Relaxed structures: P63/mmc Er(0001) on Fm-3m TaN(100)

7 cells of Er(0001) on 8 of TaN(100), with [1-100] along [011]; the film is strained by +0.4% and −0.6% in the plane and +0.1% along its normal. The learned potential PET-MAD placed the film on the substrate, for up to three pairs of terminations. DFT then relaxed up to 6 Å on each side of the interface, with the rest of the substrate held and the rest of the film rigid, and the same atoms of each slab alone.

The interface (Er35N48Ta48), relaxed in r2SCAN+rVV10:
131
Lattice="-6.2063 0 0 -3.1032 -12.4126 0 0 0 40.32" pbc="T T F"
N -6.484 -9.41 7.456
N -3.381 -9.41 7.456
N -6.484 -6.307 7.456
N -3.381 -6.307 7.456
N -6.484 -3.204 7.456
N -3.381 -3.204 7.456
N -3.381 -0.101 7.456
N -0.277 -0.101 7.456
Ta -8.037 -10.965 7.817
Ta -4.934 -10.965 7.817
Ta -8.037 -7.862 7.817
Ta -4.934 -7.862 7.817
Ta -4.934 -4.759 7.817
Ta -1.831 -4.759 7.817
Ta -4.934 -1.655 7.817
Ta -1.831 -1.655 7.817
Ta -6.444 -9.388 9.742
Ta -3.341 -9.388 9.742
Ta -6.444 -6.285 9.742
Ta -3.341 -6.285 9.742
Ta -6.444 -3.182 9.742
Ta -3.341 -3.182 9.742
Ta -3.341 -0.079 9.742
Ta -0.238 -0.079 9.742
N -7.995 -10.936 9.993
N -4.892 -10.936 9.993
N -7.995 -7.833 9.993
N -4.892 -7.833 9.993
N -4.892 -4.73 9.993
N -1.789 -4.73 9.993
N -4.892 -1.627 9.993
N -1.789 -1.627 9.993
N -6.507 -9.402 11.997
N -3.404 -9.402 11.997
N -6.507 -6.299 11.997
N -3.404 -6.299 11.997
N -6.507 -3.196 11.997
N -3.404 -3.196 11.997
N -3.404 -0.093 11.997
N -0.301 -0.093 11.997
Ta -8.05 -10.951 12.208
Ta -4.947 -10.951 12.208
Ta -8.05 -7.848 12.208
Ta -4.947 -7.848 12.208
Ta -4.947 -4.744 12.208
Ta -1.844 -4.744 12.208
Ta -4.947 -1.641 12.208
Ta -1.844 -1.641 12.208
Ta -3.245 -9.489 14.203
Ta -6.344 -9.285 14.192
Ta -6.308 -6.353 14.21
Ta -3.437 -6.22 14.202
Ta -6.64 -3.177 14.209
Ta -3.245 -3.176 14.221
Ta -3.447 -0.135 14.203
Ta -0.114 -0.012 14.213
N -4.908 -10.984 14.415
N -7.851 -10.874 14.444
N -8.01 -7.796 14.408
N -1.764 -4.867 14.416
N -4.933 -4.604 14.415
N -4.935 -1.749 14.441
N -1.769 -1.485 14.447
N -4.744 -7.897 14.492
N -6.44 -9.332 16.428
N -6.338 -6.283 16.437
N -3.415 -6.207 16.446
N -6.596 -3.199 16.45
N -3.431 -0.172 16.448
N -3.279 -9.491 16.464
N -3.22 -3.199 16.475
N -0.141 -0.02 16.488
Ta -4.965 -11.004 16.635
Ta -8.012 -7.754 16.629
Ta -1.773 -4.88 16.65
Ta -4.926 -4.589 16.637
Ta -7.847 -10.93 16.671
Ta -4.8 -7.874 16.663
Ta -4.938 -1.763 16.668
Ta -1.774 -1.539 16.663
Ta -6.301 -9.278 18.64
Ta -6.334 -6.403 18.635
Ta -3.399 -9.243 18.664
Ta -3.422 -6.406 18.665
N -1.776 -4.819 18.749
Ta -6.384 -3.158 18.689
Ta -3.424 -3.109 18.682
Ta -0.336 -0.179 18.7
Ta -3.193 -0.069 18.698
N -7.956 -10.857 18.751
N -4.788 -10.883 18.846
N -4.861 -4.756 18.827
N -7.959 -7.852 18.939
N -1.799 -1.76 18.896
N -4.859 -1.496 18.871
N -4.862 -7.841 19.21
Er -7.921 -10.214 21.024
Er -1.748 -5.421 21.029
Er -4.824 -11.143 21.2
Er -4.862 -4.498 21.167
Er -1.759 -2.082 21.229
Er -4.849 -1.151 21.201
Er -5.012 -7.804 21.458
Er -2.848 -7.823 24.029
Er -2.988 -4.21 24.136
Er -2.969 -11.431 24.151
Er -6.039 -9.607 24.197
Er -6.043 -6.027 24.206
Er -6.082 -2.563 24.174
Er -2.978 -0.665 24.175
Er -4.971 -11.364 26.909
Er -8.074 -9.591 26.909
Er -4.971 -7.818 26.909
Er -1.868 -6.044 26.909
Er -4.971 -4.271 26.909
Er -1.868 -2.498 26.909
Er -4.971 -0.725 26.909
Er -2.908 -11.366 29.801
Er -6.012 -9.592 29.801
Er -2.908 -7.819 29.801
Er -6.012 -6.046 29.801
Er -2.908 -4.273 29.801
Er -6.012 -2.499 29.801
Er -2.908 -0.726 29.801
Er -4.963 -11.378 32.577
Er -8.066 -9.605 32.577
Er -4.963 -7.832 32.577
Er -1.86 -6.058 32.577
Er -4.963 -4.285 32.577
Er -1.86 -2.512 32.577
Er -4.963 -0.739 32.577

The strained slab of P63/mmc Er(0001) alone (Er35), relaxed in r2SCAN+rVV10:
35
Lattice="-6.2063 0 0 -3.1032 -12.4126 0 0 0 25.6" pbc="T T F"
Er -5.07 -11.37 7.333
Er -8.172 -9.597 7.333
Er -5.07 -7.824 7.339
Er -1.966 -6.05 7.329
Er -5.071 -4.278 7.335
Er -1.967 -2.504 7.334
Er -5.07 -0.731 7.335
Er -3.022 -11.371 10.039
Er -6.125 -9.598 10.04
Er -3.021 -7.825 10.039
Er -6.125 -6.052 10.04
Er -3.022 -4.279 10.038
Er -6.125 -2.505 10.04
Er -3.022 -0.732 10.039
Er -5.084 -11.374 12.813
Er -8.187 -9.601 12.813
Er -5.084 -7.827 12.813
Er -1.98 -6.054 12.813
Er -5.084 -4.281 12.813
Er -1.98 -2.507 12.813
Er -5.084 -0.734 12.813
Er -3.021 -11.375 15.705
Er -6.124 -9.602 15.705
Er -3.021 -7.829 15.705
Er -6.124 -6.056 15.705
Er -3.021 -4.282 15.705
Er -6.124 -2.509 15.705
Er -3.021 -0.736 15.705
Er -5.075 -11.388 18.481
Er -8.179 -9.614 18.481
Er -5.075 -7.841 18.481
Er -1.972 -6.068 18.481
Er -5.075 -4.295 18.481
Er -1.972 -2.521 18.481
Er -5.075 -0.748 18.481
